Relaxed point defects in In3GaO6 (R-3)

Each is one defect in a periodic cell, named by the atoms that it adds and removes. Nearby atoms may have rearranged, and its site needn't be the most stable one. Unless it was free, the lattice is the bulk crystal's, which may come from another functional.

One interstitial C atom (CGa8In24O48, charge +3, atomic moments summing to 0.7 μB), loosely relaxed in r2SCAN:
81
Lattice="0 0 -10.5782 -8.9399 5.1615 -3.5261 8.9399 5.1615 -3.5261" pbc="T T T"
O 0.583 8.869 -16.551
Ga -4.416 7.76 -15.84
In -1.388 8.55 -15.7
O 2.703 8.048 -14.862
O 5.081 6.222 -14.784
O -0.778 9.306 -13.656
O 3.78 4.167 -13.33
O 7.39 5.387 -13.022
O -1.537 5.318 -12.939
O 0.928 6.423 -12.887
O 0.618 3.776 -12.846
In -3.646 5.698 -12.814
In 2.263 8.048 -12.811
In 5.268 5.687 -12.749
Ga -4.512 2.619 -12.315
In -6.708 4.848 -12.173
In -1.403 3.42 -11.967
In 2.205 4.868 -11.871
O -2.808 7.608 -11.923
O -5.395 6.512 -11.817
O 3.518 6.552 -11.816
In -0.794 7.03 -11.821
O 2.848 2.815 -11.256
O -3.485 4.019 -11.344
O 5.617 3.959 -11.336
O 0.673 8.652 -11.262
Ga 4.452 7.734 -10.595
O -7.655 4.997 -10.112
O -1.029 3.799 -9.93
O 1.717 4.969 -9.803
O -0.667 6.675 -9.796
O 0.97 1.233 -9.5
O -3.838 6.337 -9.414
O 5.099 6.31 -9.358
In -3.115 4.32 -9.286
In 5.838 4.341 -9.285
O 2.958 7.901 -9.321
In 2.29 2.92 -9.221
In 0.868 8.104 -9.12
Ga -0.015 5.109 -8.786
In -0.844 2.093 -8.649
O -5.188 4.09 -8.396
In -2.262 7.404 -8.444
O -0.946 9.106 -8.431
O -2.942 2.397 -8.293
O 3.915 4.004 -8.294
In 3.109 5.981 -8.343
In -5.693 6.122 -8.296
O 0.617 3.484 -7.811
O -1.743 5.3 -7.817
O 7.163 5.415 -7.738
O 1.01 6.451 -7.728
Ga -8.935 5.16 -7.52
Ga 4.479 2.601 -7.074
C 0.007 0.004 -6.623
O -0.485 1.197 -6.604
O -2.773 7.541 -6.406
O -5.446 6.412 -6.272
O 3.442 6.353 -6.277
O -3.567 3.833 -5.89
O 2.916 2.756 -5.835
In 0.839 3.098 -5.761
O 5.363 3.812 -5.8
In -2.185 5.473 -5.76
In 1.38 6.881 -5.692
In 6.585 5.521 -5.599
O -0.945 3.795 -4.865
In -5.281 4.665 -4.92
O -7.417 4.956 -4.915
In -2.45 2.336 -4.769
In 3.624 4.64 -4.819
O 1.508 4.931 -4.766
O -0.606 6.58 -4.765
O -3.721 6.17 -4.293
O 1.108 1.421 -4.21
Ga 0.011 5.14 -3.546
O -5.141 4.154 -2.881
O -2.827 2.402 -2.745
In 1.487 1.865 -2.07
O -0.586 1.431 -1.372
Ga -0.002 0.004 -0.15

One interstitial Cl atom (ClGa8In24O48, charge -1), loosely relaxed in r2SCAN:
81
Lattice="0 0 -10.5782 -8.9399 5.1615 -3.5261 8.9399 5.1615 -3.5261" pbc="T T T"
O 0.641 8.881 -16.556
In -1.414 8.553 -15.505
O 2.735 7.853 -14.897
Ga 0.006 5.237 -14.082
O -5.143 4.157 -13.4
O 3.747 4.156 -13.416
O -1.431 8.358 -13.4
O 7.369 5.33 -13.034
O 0.972 6.421 -12.864
O 0.604 3.754 -12.848
O -1.541 5.346 -12.822
In -3.654 5.705 -12.76
In 5.278 5.67 -12.813
In 2.394 8.081 -12.78
Ga 4.476 2.608 -12.353
In -6.704 4.826 -11.972
In -1.394 3.416 -11.94
In 2.212 4.854 -11.944
O -5.45 6.55 -11.896
In -0.845 7.142 -11.868
O 3.536 6.518 -11.823
O -3.004 7.448 -11.634
O 5.429 4.033 -11.375
O 2.78 2.792 -11.332
O -3.476 3.959 -11.313
O 0.724 8.741 -11.331
Cl 8.928 5.159 -10.637
Ga 4.53 7.701 -10.559
O -1.025 3.795 -9.876
O -6.549 4.912 -9.862
O 1.726 5.002 -9.891
O -0.656 6.726 -9.835
O 0.931 1.277 -9.505
In 2.27 2.919 -9.284
In 5.8 4.21 -9.256
O -3.859 6.317 -9.296
O 5.074 6.272 -9.338
O 2.948 7.926 -9.324
In -3.109 4.309 -9.235
In 0.85 8.223 -9.223
Ga 0.02 5.145 -8.829
In -0.826 2.109 -8.451
O -2.946 2.331 -8.376
In 3.097 5.983 -8.419
In -2.26 7.41 -8.413
O -0.935 9.088 -8.384
O 3.876 4.005 -8.297
In -5.76 6.024 -8.341
O -4.946 4 -8.113
O 0.776 3.607 -7.848
O -1.689 5.333 -7.787
O 7.208 5.327 -7.806
O 1.027 6.52 -7.808
Ga 4.404 2.554 -7.029
O 3.467 6.333 -6.364
O -2.773 7.538 -6.35
O -0.98 2.216 -6.343
O -5.495 6.394 -6.308
O 2.895 2.798 -5.81
O -3.541 3.824 -5.773
O 5.39 3.811 -5.796
In 1.393 6.901 -5.759
In 0.747 3.201 -5.73
In -2.174 5.475 -5.709
In 6.697 5.478 -5.699
Ga 4.445 7.738 -5.302
Ga 0.006 0.005 -4.899
In -5.286 4.662 -4.886
In 3.631 4.654 -4.892
O -7.402 4.97 -4.858
O -0.544 6.607 -4.851
In -2.334 2.324 -4.817
O 1.529 4.968 -4.771
O -0.989 4.041 -4.582
O 1.011 1.426 -4.277
O -3.774 6.194 -4.261
O 5.133 6.176 -4.282
O -2.787 2.369 -2.784
In 1.395 1.789 -2.17
O -0.601 1.429 -1.332
Ga 0.001 0.001 -0.069

One interstitial Cl atom (ClGa8In24O48, charge +1), loosely relaxed in r2SCAN:
81
Lattice="0 0 -10.5782 -8.9399 5.1615 -3.5261 8.9399 5.1615 -3.5261" pbc="T T T"
O 0.594 8.914 -16.373
In -1.441 8.504 -15.627
O 2.754 7.965 -14.814
Ga 0.009 5.195 -14.121
O -1.104 8.587 -13.516
O -5.203 4.184 -13.358
O 3.755 4.162 -13.369
O 7.374 5.367 -12.983
O 0.589 3.769 -12.854
O -1.555 5.386 -12.921
O 0.957 6.41 -12.873
In -3.686 5.702 -12.774
In 5.266 5.681 -12.764
In 2.332 8.064 -12.741
Ga -4.49 2.616 -12.327
Ga 4.453 2.587 -12.343
In -1.398 3.461 -11.979
In 2.196 4.861 -11.91
In -0.814 7.138 -11.881
In -6.767 4.865 -11.839
O -5.433 6.538 -11.79
O 3.537 6.525 -11.779
O -2.931 7.53 -11.77
O 2.769 2.79 -11.288
O -3.464 4.006 -11.329
O 5.483 3.972 -11.343
O 0.73 8.647 -11.23
Cl 8.051 5.394 -10.22
O -1.015 3.888 -9.938
O 1.74 5.021 -9.846
O -0.683 6.748 -9.821
O -7.15 4.983 -9.692
O 0.95 1.243 -9.353
O -3.878 6.333 -9.35
In -3.111 4.346 -9.264
In 5.818 4.257 -9.25
O 5.111 6.293 -9.322
O 2.961 7.947 -9.312
In 2.296 2.934 -9.236
In 0.843 8.212 -9.146
Ga 0.022 5.194 -8.818
In -0.836 2.198 -8.678
O -2.944 2.389 -8.371
In 3.117 6.016 -8.379
In -5.78 6.056 -8.36
In -2.27 7.41 -8.419
O 3.892 4.024 -8.276
Ga -8.728 5.136 -8.299
O -0.933 9.083 -8.274
O -5.028 4.034 -8.235
O 0.728 3.619 -7.85
O -1.709 5.328 -7.805
O 1.032 6.544 -7.755
O 7.313 5.351 -7.686
Ga -4.433 2.583 -7.04
Ga 4.464 2.603 -7.036
O -0.877 2.024 -6.506
O -2.822 7.512 -6.376
O -5.52 6.368 -6.299
O 3.463 6.379 -6.311
O 2.931 2.815 -5.807
In 0.84 3.215 -5.763
O -3.528 3.802 -5.789
O 5.418 3.825 -5.799
In -2.198 5.454 -5.739
In 1.408 6.931 -5.698
In 6.73 5.504 -5.622
In -5.29 4.655 -4.854
In 3.664 4.671 -4.853
O -0.579 6.553 -4.867
In -2.318 2.29 -4.788
O -7.416 4.968 -4.794
O 1.556 4.99 -4.753
O -0.931 3.928 -4.731
O -3.779 6.177 -4.267
O 1.016 1.534 -4.221
O 5.137 6.201 -4.241
Ga -8.912 5.156 -3.536
O -2.775 2.397 -2.76
In 1.395 1.802 -2.118
O -0.582 1.47 -1.212

One interstitial Cl atom (ClGa8In24O48, charge +3), loosely relaxed in r2SCAN:
81
Lattice="0 0 -10.5782 -8.9399 5.1615 -3.5261 8.9399 5.1615 -3.5261" pbc="T T T"
O 0.598 8.869 -16.344
In -1.39 8.535 -15.525
O 5.167 6.203 -14.755
O 2.754 7.941 -14.788
O -0.895 9.154 -13.424
O 3.767 4.14 -13.34
O -5.187 4.167 -13.331
O -1.559 5.372 -12.955
O 7.399 5.352 -13.037
O 0.577 3.743 -12.856
O 0.955 6.378 -12.852
In -3.678 5.701 -12.768
In 5.279 5.568 -12.742
In 2.325 8.038 -12.743
Ga -4.493 2.6 -12.274
In -1.42 3.482 -12
Ga 0.163 10.214 -11.966
In 2.198 4.837 -11.875
In -6.712 4.831 -11.822
O 3.596 6.513 -11.779
In -0.787 7.066 -11.821
O -2.845 7.564 -11.82
O -5.367 6.523 -11.73
O 2.783 2.786 -11.301
O 5.559 3.939 -11.271
O -3.467 4.007 -11.288
O 0.72 8.593 -11.252
Ga -4.415 7.768 -10.533
Ga 4.367 7.763 -10.468
O -1.053 3.925 -9.945
O 1.738 4.958 -9.791
O -0.685 6.685 -9.777
O -7.208 4.976 -9.719
O 1.168 1.115 -9.509
O 5.064 6.321 -9.275
O -3.864 6.359 -9.306
In -0.594 2.1 -9.177
In 2.422 2.893 -9.235
In 5.848 4.331 -9.18
In -3.099 4.413 -9.247
O 2.915 7.91 -9.239
In 0.829 8.138 -9.181
Ga 0.02 5.131 -8.744
In -5.807 6.041 -8.368
In -2.258 7.418 -8.359
O -5.009 4.001 -8.261
In 3.098 5.978 -8.304
O -0.912 9.068 -8.317
O 3.936 4.018 -8.234
O -2.934 2.392 -8.15
O 0.716 3.411 -7.862
O -1.714 5.322 -7.765
O 7.314 5.423 -7.718
O 1.015 6.472 -7.702
O -1.725 2.573 -7.329
Ga 0.112 10.166 -7.114
Cl -1.123 0.743 -6.874
O -5.521 6.365 -6.313
O 3.471 6.361 -6.256
O -2.773 7.543 -6.318
O 2.972 2.815 -5.79
In 0.906 3.189 -5.766
O 5.454 3.839 -5.782
O -3.59 3.826 -5.747
In -2.214 5.462 -5.706
In 1.405 6.899 -5.656
In 6.763 5.509 -5.595
Ga -4.471 7.723 -5.28
O -7.434 4.931 -4.907
O -0.916 3.817 -4.843
In -5.328 4.678 -4.813
In 3.689 4.662 -4.826
O -0.602 6.558 -4.753
In -2.414 2.319 -4.717
O 1.549 4.96 -4.741
O 0.967 1.487 -4.294
O -3.792 6.172 -4.252
Ga 0.022 5.141 -3.541
O -2.778 2.383 -2.696
In 1.389 1.783 -2.16
O -0.567 1.509 -1.07

One interstitial Cl atom (ClGa8In24O48, atomic moments summing to 0.9 μB), loosely relaxed in r2SCAN:
81
Lattice="0 0 -10.5782 -8.9399 5.1615 -3.5261 8.9399 5.1615 -3.5261" pbc="T T T"
O 0.595 8.894 -16.413
In -1.385 8.535 -15.481
O 2.752 7.924 -14.843
Ga 0.029 5.205 -14.087
O 3.788 4.129 -13.39
O -5.196 4.157 -13.376
O -1.076 8.507 -13.313
O 7.36 5.32 -13.086
O 0.622 3.73 -12.861
O -1.545 5.353 -12.874
In 5.294 5.647 -12.799
In -3.677 5.676 -12.769
O 0.989 6.355 -12.848
In 2.342 8.011 -12.757
Ga 0.135 10.161 -12.075
In -1.39 3.421 -12.005
In -6.782 4.84 -11.892
In 2.234 4.811 -11.924
O -5.445 6.498 -11.79
O 3.563 6.486 -11.801
In -0.809 7.076 -11.836
O -2.957 7.465 -11.731
O 2.793 2.748 -11.322
O -3.461 3.968 -11.338
O 5.51 3.953 -11.332
O 0.774 8.626 -11.244
Ga -4.481 7.734 -10.564
Cl 8.136 5.617 -10.511
O -1 3.889 -9.959
O 1.766 5.007 -9.875
O -7.154 4.902 -9.762
O -0.671 6.721 -9.797
O 0.955 1.241 -9.436
O 5.122 6.273 -9.361
In 2.334 2.906 -9.269
In -3.101 4.344 -9.275
O -3.886 6.316 -9.317
O 2.982 7.923 -9.333
In 5.908 4.229 -9.242
In 0.867 8.202 -9.182
Ga 0.055 5.171 -8.816
In -0.82 2.218 -8.687
O -2.958 2.372 -8.457
In -5.831 6.006 -8.397
In 3.144 5.984 -8.416
In -2.26 7.398 -8.388
O -5.034 4.007 -8.265
O 3.935 3.997 -8.302
O -0.918 9.07 -8.348
O 0.821 3.606 -7.884
O -1.685 5.316 -7.796
O 7.303 5.344 -7.791
O 1.059 6.531 -7.777
Ga -4.403 2.564 -7.072
Ga 0.015 10.299 -7.106
O -1.08 2.573 -6.508
O 3.465 6.346 -6.341
O -5.51 6.358 -6.341
O -2.758 7.51 -6.336
O 2.914 2.788 -5.816
In 0.802 3.204 -5.75
O -3.541 3.817 -5.814
O 5.42 3.797 -5.805
In -2.162 5.442 -5.715
In 6.737 5.471 -5.691
In 1.412 6.907 -5.725
Ga -4.45 7.722 -5.304
Ga 4.45 7.744 -5.29
In -5.282 4.644 -4.876
In 3.663 4.643 -4.875
In -2.327 2.287 -4.809
O -7.401 4.952 -4.818
O 1.556 4.967 -4.764
O -0.545 6.57 -4.836
O -0.963 3.974 -4.583
O 0.962 1.423 -4.319
O -3.775 6.154 -4.265
O 5.134 6.167 -4.28
O -2.789 2.36 -2.783
In 1.392 1.755 -2.203
O -0.583 1.441 -1.287

One interstitial Cl atom (ClGa8In24O48, charge +2, atomic moments summing to 0.9 μB), loosely relaxed in r2SCAN:
81
Lattice="0 0 -10.5782 -8.9399 5.1615 -3.5261 8.9399 5.1615 -3.5261" pbc="T T T"
O 0.579 8.869 -16.33
Ga -4.46 7.719 -15.85
Ga 4.445 7.742 -15.825
In -1.351 8.557 -15.358
O 5.172 6.185 -14.768
O 2.754 7.898 -14.821
O 3.776 4.123 -13.354
O -5.192 4.163 -13.329
O -0.973 8.781 -13.242
O 0.579 3.705 -12.884
O -1.554 5.349 -12.947
O 7.414 5.391 -12.902
O 0.982 6.333 -12.859
In 5.296 5.539 -12.752
In -3.682 5.704 -12.757
In 2.342 7.998 -12.758
Ga 0.112 10.102 -12.068
In -1.413 3.451 -12.014
In 2.202 4.817 -11.902
In -0.796 7.101 -11.877
In -6.726 4.819 -11.84
O 3.619 6.495 -11.8
O -5.408 6.517 -11.735
O -2.919 7.495 -11.749
O 2.778 2.775 -11.309
O -3.474 3.995 -11.312
O 5.542 3.954 -11.258
O 0.805 8.592 -11.227
Ga 4.355 7.768 -10.478
O -1.063 3.924 -9.959
O 1.748 4.993 -9.836
O -0.711 6.718 -9.798
O -7.167 4.881 -9.747
O 1.14 1.142 -9.499
In -3.122 4.463 -9.303
O 5.105 6.311 -9.328
O -3.903 6.378 -9.262
In 2.412 2.912 -9.243
In 5.924 4.296 -9.174
O 2.924 7.904 -9.242
In 0.822 8.169 -9.18
In -0.6 2.141 -9.057
Ga 0.027 5.177 -8.786
In -5.858 6.006 -8.352
O -5.009 4.007 -8.266
O 3.953 4.021 -8.26
In 3.114 5.969 -8.341
In -2.276 7.447 -8.338
O -0.931 9.086 -8.288
O -3.002 2.463 -8.21
O 0.746 3.533 -7.885
O -1.725 5.36 -7.781
O 7.295 5.387 -7.727
O 1.02 6.508 -7.733
O -1.911 2.947 -7.442
Ga 0.064 10.195 -7.072
Ga 4.495 2.596 -7.009
Cl -0.621 1.145 -6.71
O 3.472 6.341 -6.284
O -5.505 6.352 -6.296
O -2.74 7.574 -6.277
O 2.942 2.794 -5.792
In 0.874 3.14 -5.773
O 5.432 3.838 -5.78
O -3.607 3.833 -5.726
In -2.219 5.474 -5.704
In 1.39 6.884 -5.681
In 6.757 5.504 -5.631
In -2.38 2.29 -4.768
O -0.925 3.824 -4.843
In -5.326 4.677 -4.803
In 3.672 4.653 -4.838
O -7.433 4.919 -4.835
O 1.543 4.938 -4.764
O -0.59 6.537 -4.769
O 0.986 1.37 -4.263
O -3.787 6.18 -4.235
Ga 0.022 5.13 -3.547
O -2.785 2.38 -2.735
In 1.372 1.737 -2.171
O -0.593 1.479 -1.091

One interstitial Co atom (CoGa8In24O48, charge +3), loosely relaxed in r2SCAN:
81
Lattice="0 0 -10.5782 -8.9399 5.1615 -3.5261 8.9399 5.1615 -3.5261" pbc="T T T"
O 0.546 8.981 -16.086
In -1.592 8.343 -15.497
O 2.82 7.907 -14.839
Ga -8.936 5.162 -14.009
O -0.951 9.114 -13.542
O 3.736 4.141 -13.337
O 0.579 3.706 -12.872
O -1.507 5.361 -12.907
O 0.929 6.391 -12.9
In -3.583 5.704 -12.833
In 2.253 8.047 -12.789
In 5.253 5.666 -12.703
O 7.509 5.364 -12.559
In -6.423 4.772 -11.969
In -1.379 3.436 -11.932
In 2.166 4.832 -11.89
O -5.337 6.546 -11.878
In -0.777 7.165 -11.879
O -2.847 7.588 -11.881
O 3.497 6.528 -11.805
O -3.466 3.992 -11.352
O 5.442 3.931 -11.313
O 0.678 8.739 -11.303
O 2.691 2.741 -11.243
Ga 4.422 7.767 -10.604
O -7.412 4.943 -10.016
O -1.015 3.9 -9.907
O 1.72 5.022 -9.811
O -0.678 6.806 -9.804
O -3.886 6.337 -9.38
O 5.072 6.326 -9.374
In -3.144 4.368 -9.307
In 5.846 4.352 -9.264
O 2.922 7.972 -9.346
In 2.282 2.945 -9.178
In 0.819 8.29 -9.181
O 0.894 1.143 -9.034
Ga 0.022 5.251 -8.805
O -2.995 2.428 -8.353
In -0.916 2.374 -8.446
O -5.144 4.064 -8.354
In 3.104 6.035 -8.364
In -5.814 6.069 -8.353
In -2.282 7.412 -8.406
O 3.908 4.034 -8.281
O -0.947 9.099 -8.146
O 0.686 3.651 -7.787
O -1.721 5.325 -7.825
O 7.23 5.372 -7.776
Co 0.003 0.002 -7.685
O 1.03 6.627 -7.717
Ga 4.52 2.615 -7.078
O -0.57 1.434 -6.492
O -2.864 7.497 -6.381
O -5.551 6.335 -6.278
O 3.491 6.327 -6.285
O -3.541 3.79 -5.856
O 2.946 2.773 -5.849
O 5.446 3.811 -5.822
In -2.207 5.417 -5.78
In 0.849 3.089 -5.738
In 6.773 5.472 -5.653
In 1.412 6.878 -5.651
Ga 4.538 7.682 -5.281
Ga 0.002 0.003 -5.078
In -5.273 4.642 -4.881
In -2.344 2.255 -4.828
O -0.944 3.836 -4.828
In 3.677 4.623 -4.838
O 1.542 4.926 -4.755
O -0.601 6.515 -4.826
O -7.403 4.952 -4.624
O 1.039 1.384 -4.251
O -3.748 6.171 -4.3
O 5.227 6.123 -4.191
Ga 0.007 5.105 -3.552
O -5.055 4.095 -2.855
O -2.704 2.349 -2.752
In 1.356 1.727 -2.128
Ga 4.386 2.556 -1.754
O -0.582 1.436 -1.095

One interstitial Co atom (CoGa8In24O48, charge +1, atomic moments summing to 2 μB), loosely relaxed in r2SCAN:
81
Lattice="0 0 -10.5782 -8.9399 5.1615 -3.5261 8.9399 5.1615 -3.5261" pbc="T T T"
O 0.583 8.922 -16.321
In -1.515 8.448 -15.484
O 2.793 7.931 -14.833
O 3.758 4.158 -13.36
O -1.005 8.97 -13.368
O 0.586 3.74 -12.862
O -1.52 5.386 -12.881
O 0.944 6.409 -12.882
O 7.422 5.367 -12.794
In -3.618 5.706 -12.798
In 2.274 8.078 -12.764
In 5.277 5.675 -12.744
In -6.561 4.805 -11.958
In -1.386 3.444 -11.937
In 2.185 4.848 -11.907
In -0.799 7.228 -11.906
O -5.38 6.537 -11.846
O 3.521 6.526 -11.81
O -2.911 7.556 -11.818
O 2.735 2.769 -11.286
O 5.46 3.948 -11.306
O -3.465 3.993 -11.333
O 0.705 8.752 -11.268
Ga -0.003 0.01 -10.557
O -1.027 3.852 -9.884
O -7.262 4.981 -9.841
O 1.712 5.002 -9.834
O -0.694 6.773 -9.832
O -3.9 6.33 -9.352
O 5.068 6.311 -9.353
O 0.927 1.225 -9.274
In -3.128 4.354 -9.273
O 2.934 7.956 -9.335
In 2.267 2.928 -9.218
In 5.85 4.326 -9.237
In 0.817 8.268 -9.195
Ga 0.005 5.215 -8.819
In -0.876 2.259 -8.436
In -5.856 6.031 -8.378
In 3.095 6.018 -8.379
In -2.286 7.419 -8.409
O -2.965 2.411 -8.322
O -5.083 4.038 -8.293
O 3.882 4.024 -8.285
O -0.953 9.103 -8.244
O 0.679 3.632 -7.782
O -1.723 5.342 -7.808
O 1.018 6.581 -7.76
Co -0.007 0.009 -7.665
O 7.217 5.348 -7.742
Ga -4.486 2.592 -7.056
Ga 4.477 2.602 -7.055
O -2.818 7.524 -6.357
O -0.675 1.555 -6.317
O -5.515 6.35 -6.305
O 3.464 6.353 -6.307
O 2.921 2.79 -5.825
O -3.528 3.796 -5.827
O 5.412 3.816 -5.81
In 0.812 3.106 -5.714
In -2.204 5.451 -5.748
In 6.74 5.493 -5.669
In 1.39 6.909 -5.692
Ga -0.001 0.009 -5.089
In -2.292 2.25 -4.853
In 3.653 4.647 -4.853
In -5.279 4.65 -4.883
O -0.952 3.914 -4.768
O 1.532 4.962 -4.761
O -0.603 6.562 -4.798
O -7.404 4.961 -4.719
O -3.762 6.176 -4.281
O 1.013 1.412 -4.216
O 5.179 6.163 -4.234
Ga 0.003 5.155 -3.533
O -2.739 2.389 -2.78
O -5.106 4.139 -2.83
In 1.374 1.751 -2.142
Ga -4.439 2.563 -1.767
Ga 4.425 2.573 -1.767
O -0.592 1.448 -1.193

One interstitial Co atom (CoGa8In24O48, charge +2, atomic moments summing to 2.9 μB), loosely relaxed in r2SCAN:
81
Lattice="0 0 -10.5782 -8.9399 5.1615 -3.5261 8.9399 5.1615 -3.5261" pbc="T T T"
O 0.585 8.935 -16.209
In -1.561 8.378 -15.51
O 2.821 7.91 -14.828
Co 0.003 10.308 -14.669
O -0.978 8.996 -13.437
O 3.751 4.144 -13.349
O 0.585 3.722 -12.867
O -1.509 5.38 -12.891
O 0.941 6.403 -12.889
In -3.595 5.703 -12.821
In 2.283 8.054 -12.766
O 7.45 5.354 -12.684
In 5.269 5.661 -12.731
In -6.47 4.772 -11.96
In -1.378 3.44 -11.942
In 2.177 4.836 -11.9
O -5.358 6.534 -11.872
In -0.788 7.212 -11.902
O 3.517 6.514 -11.803
O -2.886 7.564 -11.842
O 2.714 2.75 -11.265
O 5.455 3.925 -11.307
O -3.462 3.989 -11.348
O 0.707 8.745 -11.278
Ga 4.448 7.751 -10.592
Ga 0.004 0.004 -10.503
O -1.022 3.886 -9.905
O -7.27 4.975 -9.892
O 1.715 5.007 -9.826
O -0.686 6.798 -9.825
O -3.903 6.331 -9.369
O 5.075 6.308 -9.363
In -3.139 4.363 -9.295
O 2.931 7.959 -9.343
In 2.266 2.931 -9.199
In 5.84 4.326 -9.245
In 0.821 8.279 -9.181
O 0.903 1.194 -9.124
Ga 0.014 5.24 -8.818
Ga -8.93 5.166 -8.58
In -0.903 2.343 -8.449
In -5.845 6.038 -8.374
In 3.1 6.022 -8.376
In -2.288 7.413 -8.417
O -2.979 2.416 -8.347
O -5.096 4.042 -8.307
O 3.886 4.023 -8.284
O -0.947 9.097 -8.187
O 0.676 3.653 -7.781
O -1.724 5.335 -7.824
O 7.226 5.341 -7.756
O 1.026 6.601 -7.743
Ga 4.491 2.602 -7.069
O -0.649 1.526 -6.388
O -2.85 7.5 -6.379
O -5.54 6.332 -6.296
O 3.479 6.338 -6.301
O 2.929 2.781 -5.837
O -3.526 3.78 -5.838
O 5.429 3.811 -5.822
In -2.204 5.426 -5.769
In 0.828 3.111 -5.722
In 6.765 5.477 -5.657
In 1.406 6.893 -5.676
Ga 4.531 7.693 -5.293
In -2.296 2.24 -4.854
In -5.272 4.637 -4.885
O -0.946 3.885 -4.786
In 3.667 4.631 -4.849
O 1.542 4.949 -4.754
O -0.602 6.535 -4.82
O -7.4 4.956 -4.658
O -3.756 6.166 -4.296
O 1.016 1.407 -4.225
O 5.205 6.137 -4.22
Ga 0.007 5.135 -3.54
O -2.708 2.359 -2.774
O -5.07 4.106 -2.846
In 1.365 1.735 -2.13
Ga 4.401 2.555 -1.764
O -0.583 1.441 -1.132

One interstitial Co atom (CoGa8In24O48, charge +4, atomic moments summing to 1 μB), loosely relaxed in r2SCAN:
81
Lattice="0 0 -10.5782 -8.9399 5.1615 -3.5261 8.9399 5.1615 -3.5261" pbc="T T T"
O 0.538 8.99 -16.075
In -1.609 8.32 -15.527
O 2.814 7.906 -14.836
O -0.932 9.175 -13.617
O 3.731 4.139 -13.324
O 0.575 3.699 -12.87
O -1.507 5.345 -12.91
O 0.922 6.382 -12.903
In -3.574 5.71 -12.845
In 2.247 8.032 -12.792
In 5.243 5.668 -12.695
O 7.524 5.366 -12.533
Ga 4.378 2.558 -12.321
In -6.391 4.759 -11.99
In -1.38 3.423 -11.929
In 2.157 4.825 -11.883
O -5.329 6.548 -11.885
In -0.773 7.119 -11.854
O -2.824 7.603 -11.902
O 3.489 6.53 -11.801
O -3.473 3.992 -11.358
O 5.451 3.935 -11.31
O 0.658 8.733 -11.335
O 2.686 2.74 -11.228
Co -8.932 5.157 -11.215
Ga 4.408 7.775 -10.606
Ga 0.004 0.003 -10.491
O -7.454 4.956 -10.072
O -1.013 3.913 -9.911
O 1.723 5.032 -9.802
O -0.665 6.812 -9.79
O -3.873 6.343 -9.387
O 5.06 6.335 -9.373
O 2.913 7.983 -9.352
In -3.158 4.37 -9.318
In 5.829 4.365 -9.262
In 2.287 2.954 -9.167
In 0.82 8.301 -9.178
O 0.891 1.13 -9.001
Ga 0.03 5.259 -8.796
O -3.007 2.432 -8.357
In -0.928 2.412 -8.438
O -5.17 4.075 -8.371
In 3.099 6.048 -8.357
In -2.273 7.414 -8.408
O 3.911 4.039 -8.273
In -5.781 6.093 -8.326
O -0.945 9.1 -8.136
O 0.692 3.652 -7.784
O -1.721 5.317 -7.832
O 7.223 5.38 -7.794
O 1.031 6.637 -7.708
Ga 4.53 2.617 -7.08
O -0.543 1.413 -6.524
O -2.882 7.488 -6.393
O -5.558 6.342 -6.261
O 3.495 6.319 -6.275
O -3.554 3.795 -5.863
O 2.957 2.771 -5.846
O 5.455 3.809 -5.826
In -2.203 5.402 -5.79
In 0.864 3.086 -5.738
In 6.778 5.465 -5.649
In 1.415 6.864 -5.644
Ga 4.543 7.669 -5.272
Ga 0.001 0.019 -5.043
In -5.28 4.647 -4.881
In -2.377 2.267 -4.808
O -0.942 3.813 -4.842
In 3.688 4.615 -4.83
O -0.601 6.504 -4.83
O 1.546 4.916 -4.747
O -7.403 4.954 -4.609
O 1.056 1.377 -4.255
O -3.74 6.175 -4.307
O 5.232 6.113 -4.18
Ga 0.005 5.088 -3.555
O -5.037 4.081 -2.865
O -2.704 2.335 -2.74
In 1.35 1.727 -2.117
O -0.583 1.434 -1.079

One interstitial Fe atom (FeGa8In24O48, charge +2, atomic moments summing to 3.9 μB), loosely relaxed in r2SCAN:
81
Lattice="0 0 -10.5782 -8.9399 5.1615 -3.5261 8.9399 5.1615 -3.5261" pbc="T T T"
O 0.573 8.922 -16.218
In -1.57 8.375 -15.538
O 2.824 7.915 -14.827
Ga 8.934 5.161 -14.035
O -0.95 8.982 -13.465
O 3.756 4.144 -13.353
O 0.59 3.727 -12.866
O -1.502 5.382 -12.894
O 0.955 6.407 -12.893
In -3.589 5.705 -12.824
In 2.3 8.058 -12.758
O 7.444 5.346 -12.696
In 5.277 5.661 -12.735
In -6.46 4.77 -11.958
In -1.373 3.441 -11.948
In 2.184 4.838 -11.904
O -5.355 6.535 -11.877
In -0.776 7.211 -11.909
O 3.529 6.513 -11.801
O -2.877 7.567 -11.848
O -3.456 3.989 -11.354
O 2.72 2.753 -11.268
O 5.457 3.919 -11.312
O 0.713 8.744 -11.271
Fe -8.892 5.146 -11.125
O -1.017 3.885 -9.91
O -7.236 4.982 -9.847
O 1.723 5.008 -9.83
O -0.679 6.795 -9.829
O -3.896 6.33 -9.377
O 5.092 6.306 -9.365
In 5.857 4.324 -9.258
In -3.135 4.36 -9.3
O 2.94 7.956 -9.341
In 2.272 2.934 -9.204
In 0.828 8.274 -9.176
O 0.9 1.206 -9.144
Ga 0.02 5.238 -8.824
Ga -8.902 5.175 -8.552
In -0.9 2.334 -8.457
In -5.831 6.043 -8.368
In 3.11 6.02 -8.379
In -2.282 7.41 -8.428
O -2.97 2.415 -8.349
O -5.079 4.042 -8.296
O 3.897 4.023 -8.293
O -0.947 9.095 -8.198
O 0.681 3.652 -7.787
O -1.719 5.331 -7.829
O 7.241 5.339 -7.768
O 1.032 6.596 -7.747
Ga -4.479 2.59 -7.063
Ga 4.496 2.603 -7.076
O -0.616 1.537 -6.39
O -2.858 7.49 -6.394
O -5.538 6.328 -6.291
O 3.483 6.34 -6.303
O 2.938 2.784 -5.839
O -3.518 3.777 -5.833
O 5.434 3.812 -5.83
In -2.199 5.421 -5.775
In 0.839 3.118 -5.723
In 6.766 5.477 -5.664
In 1.409 6.895 -5.68
Ga 4.534 7.694 -5.296
In -2.283 2.242 -4.856
In -5.268 4.635 -4.885
In 3.674 4.632 -4.851
O -0.938 3.886 -4.787
O 1.549 4.955 -4.754
O -0.601 6.533 -4.827
O -7.399 4.953 -4.653
O -3.748 6.166 -4.299
O 1.024 1.425 -4.21
O 5.207 6.139 -4.224
Ga 0.013 5.14 -3.542
O -2.704 2.357 -2.779
O -5.067 4.107 -2.847
In 1.368 1.738 -2.119
Ga 4.401 2.552 -1.767
O -0.584 1.439 -1.138
